Relaxed structures from a DFT study of O on P's site next to P on In's site in InP (F-43m)

They can include metastable forms and reference structures, such as a clean host or a free molecule. Learned potentials proposed many of the starting structures, and made any amorphous part.

A periodic cell (In127OP128, charge +3), relaxed in DD-r2SCAN (10.3% exact exchange):
256
Lattice="-11.784 11.784 11.784 11.784 -11.784 11.784 11.784 11.784 -11.784" pbc="T T T"
P 11.762 11.763 -11.762
P 13.03 10.438 -10.438
P 10.437 13.031 -10.438
In 11.7 8.833 -8.833
In 8.833 11.7 -8.833
P 7.356 7.356 -7.356
P 13.245 7.4 -7.4
P 7.4 13.246 -7.4
P 10.297 10.297 -7.324
In 5.885 5.886 -5.885
In 11.782 5.907 -5.906
In 17.663 5.899 -5.899
In 8.815 8.815 -5.86
In 14.716 8.845 -5.897
In 5.906 11.783 -5.906
In 11.771 11.772 -5.852
In 8.844 14.717 -5.897
In 5.899 17.664 -5.899
P 7.37 4.42 -4.42
P 13.256 4.432 -4.431
P 19.142 4.419 -4.419
P 4.42 7.371 -4.42
P 10.315 7.361 -4.412
P 16.193 7.371 -4.429
P 7.36 10.316 -4.412
P 13.259 10.307 -4.406
P 4.431 13.257 -4.431
P 10.306 13.259 -4.406
P 7.37 16.194 -4.429
P 4.418 19.143 -4.419
In 11.788 2.954 -2.954
In 17.652 2.955 -2.955
In 2.953 11.789 -2.954
In 2.954 17.652 -2.955
In 5.947 2.937 -2.937
In 2.936 5.947 -2.936
In 8.848 5.887 -2.94
In 14.726 5.896 -2.95
In 5.887 8.849 -2.94
In 11.783 8.835 -2.934
In 8.834 11.784 -2.933
In 5.896 14.726 -2.95
P 7.4 1.472 -1.472
P 13.252 1.477 -1.477
P 19.115 1.464 -1.464
P 4.431 4.432 -1.511
P 10.317 4.419 -1.471
P 16.197 4.419 -1.471
P 1.472 7.401 -1.472
P 7.369 7.37 -1.482
P 13.259 7.361 -1.469
P 4.419 10.318 -1.471
P 10.31 10.311 -1.469
P 1.476 13.252 -1.477
P 7.36 13.259 -1.469
P 4.418 16.198 -1.471
P 1.464 19.116 -1.464
O 0.847 0.848 -0.847
In 5.952 0.008 -0.008
In 11.784 0.002 -0.002
In 17.635 -0.012 0.012
In 14.718 2.946 0
In 20.645 2.861 -0.025
In 8.864 2.955 0.016
In 5.921 5.922 0.015
In 11.787 5.893 0.004
In 17.697 5.856 0.002
In 0.007 5.953 -0.008
In 8.841 8.841 0.005
In 14.742 8.82 0
In 2.955 8.864 0.016
In 0.001 11.785 -0.002
In 5.893 11.788 0.004
In 2.946 14.719 0
In 8.819 14.743 0
In -0.013 17.636 0.012
In 5.856 17.698 0.002
In 2.86 20.646 -0.025
In 3.188 3.188 0.253
P 7.371 -1.478 1.478
P 13.253 -1.473 1.473
P 19.108 -1.486 1.487
P 4.436 1.432 1.487
P 10.319 1.476 1.485
P 16.19 1.475 1.478
P 1.432 4.436 1.487
P 7.365 4.417 1.479
P 13.252 4.418 1.477
P 19.203 4.36 1.461
P 16.221 7.34 1.472
P -1.478 7.371 1.478
P 4.417 7.365 1.479
P 10.306 7.361 1.473
P 1.475 10.32 1.485
P 7.36 10.306 1.473
P 13.259 10.299 1.465
P -1.473 13.253 1.473
P 4.418 13.253 1.477
P 10.298 13.259 1.465
P 1.475 16.191 1.478
P 7.34 16.222 1.473
P -1.487 19.108 1.487
P 4.36 19.204 1.461
In 5.874 -2.938 2.939
In 11.779 -2.943 2.943
In 2.86 0.025 2.922
In 8.849 0 2.95
In 14.717 0 2.95
In 0.025 2.861 2.922
In 17.681 2.933 2.939
In -2.939 5.875 2.938
In 14.736 5.879 2.943
In -0.001 8.849 2.95
In 11.783 8.834 2.935
In -2.943 11.779 2.943
In 8.834 11.784 2.935
In -0.001 14.718 2.95
In 5.878 14.737 2.943
In 2.932 17.681 2.939
In 17.644 -2.969 2.969
In 5.922 2.954 2.984
In 11.784 2.959 2.964
In 2.954 5.923 2.984
In 8.842 5.899 2.961
In 5.898 8.843 2.961
In 2.958 11.784 2.964
In -2.969 17.644 2.969
P 7.348 -4.411 4.411
P 13.266 -4.414 4.414
P 4.36 -1.461 4.364
P 10.31 -1.477 4.423
P 16.196 -1.468 4.423
P 7.371 1.463 4.43
P 13.253 1.475 4.423
P -1.461 4.36 4.364
P 4.418 4.419 4.425
P 10.311 4.438 4.444
P 16.213 4.41 4.413
P -4.412 7.348 4.411
P 1.462 7.372 4.43
P 7.372 7.373 4.436
P 13.246 7.354 4.413
P -1.478 10.311 4.423
P 4.437 10.312 4.444
P 10.306 10.306 4.413
P 7.353 13.247 4.413
P -4.415 13.266 4.414
P 1.475 13.253 4.423
P -1.468 16.196 4.423
P 4.409 16.213 4.413
P 1.464 1.464 4.453
In 11.768 -5.862 5.862
In 8.823 -2.941 5.885
In 14.724 -2.935 5.897
In 5.856 -0.001 5.87
In 11.78 0.004 5.891
In 14.733 2.942 5.888
In 2.954 2.955 5.916
In 8.841 2.953 5.905
In -0.002 5.857 5.87
In 5.899 5.899 5.904
In 11.782 5.914 5.928
In -2.942 8.823 5.885
In 2.952 8.841 5.905
In 8.845 8.846 5.909
In 14.738 8.8 5.861
In -5.863 11.769 5.862
In 0.003 11.78 5.891
In 5.913 11.783 5.928
In -2.936 14.725 5.897
In 2.942 14.734 5.888
In 8.799 14.738 5.861
P 7.34 -1.472 7.347
P -1.473 7.34 7.347
P 13.216 10.297 7.348
P 10.297 13.216 7.348
P 13.295 -7.352 7.352
P 10.305 -4.418 7.367
P 13.254 -1.466 7.365
P 4.418 1.471 7.37
P 10.306 1.469 7.366
P 1.47 4.419 7.37
P 7.37 4.429 7.375
P 13.254 4.414 7.365
P 4.429 7.371 7.375
P 10.323 7.42 7.424
P -4.419 10.305 7.367
P 1.468 10.307 7.366
P 7.419 10.323 7.424
P -7.353 13.295 7.352
P -1.466 13.255 7.365
P 4.413 13.255 7.365
In 11.53 -8.595 8.595
In -8.596 11.531 8.595
In 8.799 -5.861 8.83
In 5.878 -2.943 8.831
In 11.768 -2.92 8.829
In 2.946 0 8.849
In 8.819 0 8.825
In 0 2.946 8.849
In 5.896 2.95 8.842
In 11.784 2.935 8.838
In -2.943 5.879 8.831
In 2.949 5.896 8.842
In -5.861 8.8 8.83
In 0 8.82 8.825
In -2.92 11.768 8.829
In 2.934 11.784 8.838
In 8.844 5.897 8.851
In 5.897 8.845 8.851
In 11.809 8.862 8.923
In 8.861 11.809 8.923
P 7.353 -4.412 10.322
P 4.418 -1.477 10.315
P 10.298 -1.464 10.309
P 1.476 1.477 10.316
P 7.36 1.47 10.309
P -1.478 4.418 10.315
P 4.431 4.432 10.311
P 10.306 4.407 10.309
P -4.413 7.354 10.322
P 1.469 7.361 10.309
P 7.4 7.4 10.322
P -1.465 10.299 10.309
P 4.406 10.307 10.309
P 10.297 -7.348 10.352
P -7.348 10.297 10.352
P 10.438 10.438 10.537
In 8.834 -2.935 11.785
In 0.001 0.002 11.783
In 5.893 -0.004 11.78
In 8.834 2.934 11.784
In 2.953 2.954 11.779
In -0.004 5.893 11.78
In 5.906 5.907 11.785
In -2.935 8.834 11.785
In 2.933 8.835 11.784
In 8.833 8.833 11.868
P 7.36 -1.473 13.262
P 4.419 1.471 13.25
P 1.47 4.419 13.25
P 7.36 4.412 13.252
P -1.474 7.361 13.262
P 4.412 7.361 13.252
In 5.899 -2.961 14.725
In 2.955 -0.016 14.704
In 5.887 2.941 14.72
In -0.016 2.955 14.704
In -2.961 5.899 14.725
In 2.94 5.887 14.72
P 4.417 -1.479 16.203
P 1.472 1.472 16.167
P -1.479 4.418 16.203
P 4.42 4.42 16.198
In 0.007 0.008 17.615
In 2.936 2.937 17.621

A periodic cell (In127OP128, charge +1), relaxed in DD-r2SCAN (10.3% exact exchange):
256
Lattice="-11.784 11.784 11.784 11.784 -11.784 11.784 11.784 11.784 -11.784" pbc="T T T"
In 8.894 12.049 -8.896
P 10.305 10.429 -7.467
P 7.377 7.382 -7.378
P 13.233 7.439 -7.434
P 7.337 13.309 -7.338
In 8.85 8.901 -5.957
In 5.895 5.904 -5.897
In 11.784 5.934 -5.93
In 5.888 11.784 -5.889
P 10.301 7.406 -4.461
P 7.352 4.422 -4.417
P 13.254 4.446 -4.445
P 4.41 7.35 -4.411
P 7.37 10.313 -4.43
P 4.414 13.255 -4.416
In 11.787 2.965 -2.961
In 8.834 5.914 -2.971
In 14.736 5.89 -2.954
In 5.893 8.831 -2.953
In 11.779 8.839 -2.951
In 2.969 17.635 -2.97
In 5.88 2.944 -2.937
In 17.74 2.933 -2.884
In 2.933 5.875 -2.934
In 2.942 11.777 -2.944
In 8.84 11.782 -2.945
In 5.889 14.718 -2.933
P 7.371 1.481 -1.475
P 13.253 1.48 -1.482
P 4.344 4.35 -1.45
P 10.306 4.435 -1.492
P 16.212 4.413 -1.472
P 7.337 7.34 -1.472
P 1.466 7.359 -1.467
P 13.258 7.364 -1.482
P 4.419 10.302 -1.475
P 10.303 10.302 -1.47
P 7.367 13.249 -1.468
P 1.47 13.252 -1.471
P 4.422 16.19 -1.461
P 1.494 19.095 -1.495
P 19.25 1.478 -1.356
In 11.787 0.003 0.002
In 17.675 0.004 0.003
In 2.862 2.856 0.03
In 14.727 2.944 -0.003
In 8.846 2.957 -0.005
In -0.005 5.892 0.003
In 5.849 5.855 -0.001
In 11.781 5.894 -0.009
In 2.944 8.834 0.004
In 8.819 8.824 -0.004
In -0.004 11.78 0.002
In 5.889 11.776 0.002
In 2.944 14.719 0.007
In 0.006 17.652 -0.007
P 7.371 -1.474 1.48
P 13.253 -1.482 1.479
P 19.25 -1.355 1.478
P 4.425 1.46 1.459
P 10.309 1.475 1.474
P 16.203 1.478 1.477
P 1.355 4.318 1.478
P 7.359 4.418 1.47
P 13.25 4.416 1.464
P 4.378 7.324 1.481
P -1.479 7.365 1.477
P 10.304 7.361 1.467
P 1.481 10.315 1.479
P 7.348 10.292 1.476
P -1.476 13.258 1.474
P 4.422 13.251 1.479
P 1.474 16.196 1.48
P -1.461 19.143 1.459
O -1.894 1.894 1.893
In 5.879 -2.936 2.943
In 17.74 -2.883 2.933
In 2.862 0.031 2.856
In 14.727 -0.002 2.943
In -0.266 2.889 2.888
In 5.893 2.944 2.943
In 11.781 2.949 2.948
In 2.883 5.827 2.933
In 8.832 5.896 2.948
In 14.716 5.895 2.933
In 0.002 8.84 2.943
In 5.87 8.814 2.949
In 11.776 8.84 2.934
In -2.95 11.786 2.948
In 8.827 11.78 2.937
In -2.944 17.675 2.943
In 2.935 17.688 2.943
In -0.032 20.706 2.856
In 11.787 -2.96 2.964
In 8.846 -0.004 2.956
In 17.635 2.974 2.973
In -2.974 5.932 2.973
In 2.96 11.78 2.964
In 0.003 14.722 2.956
In 5.887 14.733 2.951
P 4.344 -1.449 4.35
P 1.355 1.478 4.317
P 7.352 -4.416 4.421
P 13.254 -4.444 4.446
P 10.306 -1.492 4.435
P 16.212 -1.471 4.413
P 7.359 1.471 4.417
P 13.25 1.465 4.416
P -1.525 4.446 4.446
P 4.402 4.406 4.406
P 10.304 4.423 4.422
P 16.17 4.437 4.436
P -4.437 7.397 4.436
P 1.471 7.355 4.412
P 7.362 7.368 4.431
P 13.244 7.361 4.406
P -1.465 10.317 4.416
P 4.444 10.313 4.446
P 10.303 10.31 4.411
P -4.423 13.263 4.422
P 1.491 13.261 4.435
P 7.365 13.255 4.423
P -1.471 16.208 4.417
P 4.416 16.215 4.421
In 2.883 2.933 5.827
In 5.895 -5.896 5.904
In 11.783 -5.929 5.934
In 8.834 -2.97 5.913
In 14.736 -2.953 5.89
In 2.933 -2.934 5.874
In -0.005 0.004 5.892
In 5.849 0 5.854
In 11.781 -0.008 5.894
In 8.832 2.949 5.895
In 14.716 2.934 5.894
In -2.974 2.974 5.932
In -5.894 5.893 5.892
In -0.001 5.896 5.895
In 5.879 5.888 5.887
In 11.781 5.896 5.895
In 2.952 8.832 5.89
In 8.84 8.848 5.903
In -2.935 8.851 5.894
In -5.896 11.787 5.895
In 0.007 11.786 5.894
In 5.929 11.784 5.934
In -2.949 14.735 5.895
In 2.97 14.733 5.913
P 4.41 -4.41 7.35
P 7.337 -1.471 7.339
P 4.378 1.482 7.323
P 7.377 -7.378 7.381
P 13.233 -7.433 7.439
P 10.301 -4.46 7.405
P 1.466 -1.467 7.359
P 13.258 -1.482 7.363
P -1.479 1.478 7.364
P 10.304 1.468 7.361
P -4.438 4.437 7.397
P 1.471 4.413 7.354
P 7.362 4.431 7.367
P 13.244 4.406 7.361
P -7.363 7.362 7.362
P -1.472 7.369 7.368
P 4.433 7.374 7.373
P 10.316 7.382 7.381
P -4.407 10.323 7.361
P 1.481 10.309 7.363
P 7.433 10.334 7.439
P -7.382 13.251 7.381
P -1.468 13.264 7.361
P 4.459 13.266 7.405
In 5.893 -2.952 8.83
In 11.779 -2.95 8.839
In 2.944 0.004 8.833
In 8.819 -0.004 8.823
In 0.002 2.944 8.839
In 5.87 2.949 8.813
In 11.776 2.935 8.839
In 2.952 5.89 8.831
In 8.84 5.904 8.847
In -5.851 8.815 8.814
In 0.007 8.841 8.84
In 11.869 8.812 8.811
In 5.909 8.85 8.85
In -8.812 11.699 8.811
In -2.935 11.791 8.839
In 2.95 11.788 8.839
In 8.85 -5.957 8.9
In -2.935 5.895 8.851
In 8.927 11.815 8.921
P 7.37 -4.429 10.312
P 4.419 -1.474 10.302
P 10.303 -1.469 10.302
P 1.481 1.48 10.314
P 7.348 1.477 10.291
P -1.465 4.416 10.316
P 4.444 4.446 10.312
P 10.303 4.412 10.309
P -4.407 7.361 10.323
P 1.481 7.364 10.309
P 7.433 7.439 10.334
P -7.312 10.289 10.289
P -1.469 10.313 10.313
P 4.424 10.317 10.317
P 10.305 -7.466 10.428
P 10.589 10.4 10.4
P -10.401 12.979 10.4
In -8.812 8.812 11.698
P -11.736 11.735 11.735
In 5.888 -5.888 11.784
In 2.942 -2.943 11.776
In 8.84 -2.944 11.781
In -0.004 0.003 11.78
In 5.889 0.002 11.775
In -2.95 2.949 11.785
In 8.827 2.938 11.779
In 2.96 2.965 11.78
In -5.896 5.896 11.786
In 0.007 5.894 11.786
In 5.929 5.934 11.783
In -2.935 8.84 11.791
In 2.95 8.839 11.788
In 8.927 8.922 11.814
In -5.868 11.778 11.777
In 8.895 -8.895 12.048
P -10.401 10.4 12.978
P 7.367 -1.467 13.248
P 7.337 -7.338 13.308
P 4.414 -4.415 13.255
P 1.47 -1.471 13.252
P -1.476 1.475 13.257
P 4.422 1.48 13.251
P -4.423 4.423 13.262
P 1.491 4.435 13.26
P 7.365 4.424 13.254
P -7.382 7.382 13.251
P -1.468 7.362 13.263
P 4.459 7.406 13.265
In 5.889 -2.933 14.717
In 2.944 0.008 14.718
In 0.003 2.957 14.721
In 5.887 2.951 14.732
In -2.949 5.896 14.735
In 2.97 5.914 14.732
P 4.422 -1.461 16.19
P 1.474 1.481 16.195
P -1.471 4.418 16.207
P 4.416 4.422 16.215
In 2.969 -2.969 17.634
In 0.006 -0.006 17.651
In -2.944 2.944 17.674
In 2.935 2.944 17.687
P 1.494 -1.495 19.094
P -1.461 1.46 19.142
In -0.032 2.856 20.705

A periodic cell (In127OP128, charge +3), relaxed in r2SCAN:
256
Lattice="-11.8135 11.8135 11.8135 11.8135 -11.8135 11.8135 11.8135 11.8135 -11.8135" pbc="T T T"
P 11.794 11.794 -11.794
P 13.063 10.464 -10.464
P 10.464 13.064 -10.464
In 11.729 8.856 -8.856
In 8.855 11.73 -8.856
P 7.374 7.374 -7.374
P 13.278 7.419 -7.419
P 7.418 13.279 -7.419
P 10.322 10.323 -7.342
In 5.9 5.9 -5.9
In 11.812 5.922 -5.921
In 17.707 5.914 -5.914
In 8.836 8.837 -5.875
In 14.753 8.867 -5.912
In 5.921 11.812 -5.921
In 11.801 11.801 -5.866
In 8.866 14.754 -5.912
In 5.914 17.708 -5.914
P 7.389 4.432 -4.431
P 13.289 4.443 -4.443
P 19.19 4.43 -4.43
P 4.431 7.389 -4.431
P 10.341 7.379 -4.423
P 16.233 7.389 -4.44
P 7.379 10.342 -4.423
P 13.292 10.332 -4.417
P 4.442 13.29 -4.443
P 10.332 13.293 -4.417
P 7.389 16.234 -4.44
P 4.43 19.19 -4.43
In 11.818 2.961 -2.961
In 17.696 2.962 -2.962
In 14.762 5.911 -2.957
In 2.961 11.818 -2.961
In 5.91 14.763 -2.957
In 2.962 17.696 -2.962
In 5.962 2.944 -2.944
In 8.87 5.902 -2.947
In 2.944 5.962 -2.944
In 5.901 8.871 -2.947
In 11.813 8.857 -2.941
In 8.856 11.813 -2.941
P 7.42 1.476 -1.476
P 13.285 1.481 -1.48
P 19.162 1.468 -1.468
P 4.442 4.443 -1.515
P 10.344 4.431 -1.474
P 16.237 4.43 -1.475
P 1.476 7.42 -1.476
P 7.388 7.388 -1.485
P 13.292 7.379 -1.473
P 4.43 10.344 -1.474
P 10.336 10.337 -1.473
P 1.48 13.285 -1.48
P 7.379 13.292 -1.473
P 4.429 16.238 -1.475
P 1.467 19.163 -1.468
O 0.852 0.853 -0.852
In 5.967 0.008 -0.008
In 11.814 0.002 -0.002
In 17.679 -0.012 0.012
In 20.697 2.868 -0.025
In 8.886 2.963 0.016
In 14.755 2.954 0
In 5.935 5.936 0.016
In 11.817 5.908 0.004
In 17.742 5.871 0.001
In 0.007 5.968 -0.008
In 14.779 8.842 0
In 2.962 8.886 0.016
In 8.862 8.863 0.005
In 0.001 11.814 -0.002
In 5.907 11.817 0.004
In 2.953 14.756 0
In 8.841 14.78 0
In -0.013 17.68 0.012
In 5.87 17.742 0.001
In 2.867 20.698 -0.025
In 3.192 3.192 0.249
P 7.389 -1.482 1.482
P 13.286 -1.477 1.477
P 19.155 -1.49 1.491
P 4.447 1.436 1.49
P 10.345 1.479 1.489
P 16.23 1.479 1.481
P 1.435 4.447 1.49
P 7.384 4.429 1.483
P 13.286 4.43 1.481
P 19.251 4.371 1.465
P -1.482 7.39 1.482
P 4.428 7.384 1.483
P 10.332 7.379 1.477
P 16.262 7.358 1.476
P 1.479 10.346 1.489
P 7.379 10.332 1.477
P 13.292 10.325 1.468
P -1.477 13.286 1.477
P 4.429 13.286 1.481
P 10.324 13.293 1.468
P 1.479 16.231 1.481
P 7.358 16.262 1.476
P -1.491 19.156 1.491
P 4.371 19.252 1.465
In 5.889 -2.946 2.946
In 2.867 0.025 2.929
In 0.024 2.868 2.929
In 17.725 2.94 2.947
In -2.946 5.889 2.946
In 11.813 8.857 2.942
In 8.856 11.813 2.942
In 2.939 17.726 2.947
In 11.808 -2.95 2.951
In 17.688 -2.976 2.977
In 8.871 0 2.957
In 14.754 0 2.957
In 5.936 2.962 2.991
In 11.813 2.967 2.972
In 2.962 5.937 2.991
In 8.865 5.914 2.969
In 14.773 5.894 2.95
In -0.001 8.871 2.957
In 5.913 8.865 2.969
In -2.951 11.808 2.951
In 2.966 11.814 2.972
In -0.001 14.754 2.957
In 5.893 14.774 2.95
In -2.977 17.688 2.977
P 7.366 -4.422 4.422
P 13.298 -4.425 4.425
P 4.371 -1.465 4.376
P 10.336 -1.481 4.434
P 16.236 -1.472 4.434
P 7.389 1.467 4.441
P 13.286 1.479 4.434
P -1.465 4.371 4.376
P 4.43 4.43 4.437
P 16.253 4.421 4.425
P -4.423 7.367 4.422
P 1.466 7.39 4.441
P 7.391 7.391 4.447
P 13.279 7.373 4.424
P -1.482 10.336 4.434
P 10.331 10.332 4.424
P -4.426 13.299 4.425
P 1.478 13.287 4.434
P 7.372 13.28 4.424
P -1.472 16.237 4.434
P 4.42 16.254 4.425
P 1.467 1.468 4.464
P 10.337 4.449 4.455
P 4.448 10.338 4.455
In 11.797 -5.878 5.878
In 8.844 -2.948 5.9
In 14.761 -2.943 5.912
In 5.87 -0.001 5.885
In 11.809 0.004 5.906
In 14.77 2.949 5.903
In 2.962 2.962 5.931
In 8.863 2.96 5.92
In -0.002 5.871 5.885
In 5.914 5.914 5.919
In 11.812 5.929 5.943
In -2.949 8.845 5.9
In 14.775 8.823 5.877
In 2.96 8.863 5.92
In 8.867 8.868 5.924
In -5.878 11.798 5.878
In 0.003 11.809 5.906
In 5.928 11.812 5.943
In -2.944 14.761 5.912
In 2.949 14.771 5.903
In 8.822 14.776 5.877
P 13.328 -7.37 7.37
P 10.33 -4.429 7.385
P 7.358 -1.476 7.365
P 13.287 -1.469 7.383
P 4.429 1.475 7.389
P 10.332 1.473 7.384
P 1.474 4.43 7.389
P 7.389 4.44 7.393
P 13.288 4.424 7.384
P -1.476 7.358 7.365
P 4.44 7.389 7.393
P 10.348 7.438 7.442
P -4.43 10.331 7.385
P 1.472 10.332 7.384
P 7.438 10.349 7.442
P 13.249 10.323 7.366
P 10.323 13.249 7.366
P -7.371 13.329 7.37
P -1.47 13.288 7.383
P 4.424 13.288 7.384
In 11.564 -8.621 8.621
In -8.622 11.564 8.621
In 8.841 0 8.847
In 0 8.842 8.847
In 8.822 -5.877 8.851
In 5.893 -2.95 8.853
In 11.797 -2.927 8.851
In 2.953 0 8.871
In 11.813 2.942 8.86
In 0 2.954 8.871
In 5.91 2.957 8.864
In -2.951 5.894 8.853
In 2.957 5.911 8.864
In 8.866 5.912 8.874
In -5.877 8.823 8.851
In 5.912 8.867 8.874
In 11.838 8.885 8.946
In -2.928 11.798 8.851
In 2.942 11.814 8.86
In 8.884 11.839 8.946
P 7.372 -4.424 10.347
P 4.429 -1.481 10.341
P 10.324 -1.468 10.334
P 1.48 1.481 10.342
P 7.379 1.473 10.335
P -1.482 4.43 10.341
P 4.442 4.443 10.337
P 10.332 4.417 10.335
P -4.424 7.373 10.347
P 1.473 7.379 10.335
P 7.418 7.419 10.348
P -1.468 10.325 10.334
P 4.417 10.332 10.335
P 10.323 -7.366 10.378
P -7.367 10.323 10.378
P 10.464 10.464 10.563
In 8.856 -2.942 11.814
In 0.001 0.002 11.813
In 5.907 -0.004 11.81
In 8.856 2.941 11.814
In 2.961 2.961 11.809
In -0.005 5.908 11.81
In 5.921 5.922 11.815
In -2.943 8.857 11.814
In 2.94 8.857 11.814
In 8.855 8.856 11.897
P 7.379 -1.477 13.295
P 4.43 1.474 13.283
P 1.474 4.431 13.283
P 7.379 4.423 13.285
P -1.478 7.379 13.295
P 4.423 7.379 13.285
In 2.962 -0.016 14.741
In -0.016 2.963 14.741
In 5.913 -2.968 14.762
In 5.901 2.948 14.757
In -2.969 5.914 14.762
In 2.947 5.902 14.757
P 4.428 -1.483 16.243
P 1.476 1.476 16.207
P -1.483 4.429 16.243
P 4.431 4.432 16.238
In 0.007 0.008 17.659
In 2.944 2.944 17.665
